Relaxed surfaces of Pd3AgSe (Pa-3)

Miller indices refer to the conventional cell with roughly a = 8.8 Å. A slab's termination, or an adsorbate's site, needn't be the most stable one. Unless it was free, the lattice is the bulk crystal's, which may come from another functional.

A (100) slab (16 Ag, 48 Pd and 16 Se atoms), relaxed in r2SCAN:
80
Lattice="8.6967 0 0 0 8.6967 0 0 0 30.2906" pbc="T T F"
Se 1.091 1.209 7.289
Se 3.258 5.557 7.289
Pd 2.618 3.211 7.491
Ag 7.879 3.506 7.523
Pd 1.73 7.559 7.491
Ag 5.166 7.854 7.523
Pd 5.232 2.407 7.725
Pd 7.813 6.756 7.725
Pd 7.549 0.736 8.357
Pd 5.496 5.084 8.357
Pd 3.185 0.771 8.863
Pd 1.163 5.119 8.863
Pd 0.822 2.337 9.56
Pd 3.526 6.685 9.56
Se 5.458 1.092 9.705
Se 7.587 5.441 9.705
Pd 6.796 3.172 10.111
Ag 3.575 3.577 10.068
Pd 6.249 7.521 10.111
Ag 0.773 7.925 10.068
Pd 2.446 1.166 11.567
Pd 1.902 5.515 11.567
Ag 7.858 0.838 11.672
Ag 5.187 5.187 11.672
Se 1.053 3.234 11.829
Se 3.295 7.582 11.829
Pd 5.119 1.917 11.985
Pd 7.926 6.265 11.985
Pd 7.523 3.593 12.775
Pd 5.522 7.941 12.775
Pd 3.154 3.574 13.186
Pd 1.195 7.922 13.186
Pd 0.771 1.914 13.948
Pd 3.578 6.262 13.948
Se 5.414 3.265 14.065
Se 7.632 7.613 14.065
Ag 3.526 0.813 14.324
Ag 0.822 5.161 14.324
Pd 6.763 1.186 14.413
Pd 6.282 5.534 14.413
Pd 2.415 3.163 15.877
Pd 1.934 7.511 15.877
Ag 7.874 3.536 15.967
Ag 5.171 7.884 15.967
Se 1.065 1.084 16.225
Se 3.283 5.432 16.225
Pd 5.119 2.434 16.343
Pd 7.926 6.783 16.343
Pd 7.502 0.774 17.105
Pd 5.543 5.123 17.105
Pd 3.175 0.755 17.515
Pd 1.173 5.104 17.515
Pd 0.771 2.431 18.306
Pd 3.578 6.78 18.306
Se 5.402 1.115 18.462
Se 7.643 5.463 18.462
Ag 3.509 3.51 18.619
Ag 0.839 7.858 18.619
Pd 6.795 3.182 18.723
Pd 6.251 7.53 18.723
Ag 7.923 0.772 20.223
Pd 2.448 1.176 20.179
Ag 5.122 5.12 20.223
Pd 1.901 5.525 20.179
Se 1.11 3.256 20.586
Se 3.238 7.605 20.586
Pd 5.17 2.012 20.73
Pd 7.875 6.36 20.73
Pd 7.534 3.578 21.428
Pd 5.511 7.926 21.428
Pd 3.201 3.613 21.933
Pd 1.147 7.961 21.933
Pd 0.883 1.941 22.565
Pd 3.465 6.289 22.565
Ag 3.53 0.842 22.768
Pd 6.967 1.137 22.799
Ag 0.818 5.191 22.768
Pd 6.078 5.486 22.799
Se 5.439 3.14 23.002
Se 7.606 7.488 23.002

A (110) slab (16 Ag, 48 Pd and 16 Se atoms), relaxed in r2SCAN with the first 32 atoms held:
80
Lattice="8.6967 0 0 0 12.2991 0 0 0 26.6991" pbc="T T F"
Pd 5.524 1.177 11.11
Pd 0.751 5.615 11.152
Ag 7.876 3.075 11.436
Pd 1.176 0.835 11.452
Pd 2.416 3.375 11.638
Se 7.607 0 11.808
Se 3.259 9.224 11.816
Pd 6.764 5.849 11.987
Ag 3.528 6.15 12.189
Pd 5.524 8.389 12.173
Pd 5.1 3.61 12.473
Pd 1.176 8.047 12.514
Pd 7.945 10.101 12.815
Pd 1.932 10.936 13.049
Ag 3.528 1.161 13.35
Se 1.09 4.608 13.35
Se 7.607 7.691 13.35
Ag 5.169 11.138 13.35
Pd 6.764 1.363 13.65
Pd 0.751 2.198 13.885
Pd 7.521 4.252 14.185
Pd 3.597 8.689 14.226
Pd 3.173 3.91 14.526
Ag 5.169 6.15 14.51
Pd 1.932 6.45 14.712
Se 1.09 0 14.891
Se 5.438 3.075 14.883
Pd 6.281 8.924 15.061
Pd 7.521 11.464 15.247
Ag 0.821 9.224 15.263
Pd 7.945 6.685 15.547
Pd 3.173 11.122 15.589
Se 1.147 10.784 7.113
Ag 5.283 5.101 7.486
Ag 3.561 7.336 7.546
Pd 6.859 7.527 7.719
Pd 0.782 8.445 7.901
Pd 7.652 10.535 8.136
Pd 3.724 2.567 8.173
Pd 3.154 10.018 8.373
Ag 5.259 0.041 8.495
Se 1.094 6.06 8.515
Se 5.505 9.374 8.522
Pd 1.892 0.283 8.617
Pd 6.347 2.767 8.966
Pd 7.575 5.272 9.138
Ag 0.777 3.036 9.163
Pd 7.952 0.624 9.4
Pd 3.139 4.994 9.382
Pd 5.167 7.079 9.799
Pd 2.39 7.773 10.048
Se 3.255 1.539 10.249
Se 5.42 4.611 10.267
Ag 7.912 8.058 10.327
Ag 0.865 10.38 10.281
Pd 6.308 10.538 10.552
Pd 3.619 11.415 10.801
Pd 5.064 0.883 15.869
Pd 2.39 1.772 16.17
Ag 0.795 4.229 16.306
Ag 7.858 1.892 16.394
Se 5.429 10.756 16.391
Se 3.238 7.604 16.571
Pd 6.239 4.53 16.681
Pd 3.556 5.156 16.958
Pd 5.571 7.31 17.207
Pd 0.704 11.676 17.312
Ag 7.907 9.213 17.526
Pd 1.06 6.916 17.588
Pd 2.267 9.521 17.651
Pd 6.777 11.98 18.055
Pd 5.571 2.245 18.249
Se 3.245 2.943 18.193
Se 7.507 6.135 18.192
Ag 3.426 12.242 18.194
Pd 4.916 9.725 18.411
Pd 1.123 1.69 18.601
Pd 7.946 3.716 18.672
Pd 1.702 4.649 18.914
Se 7.584 1.439 19.55
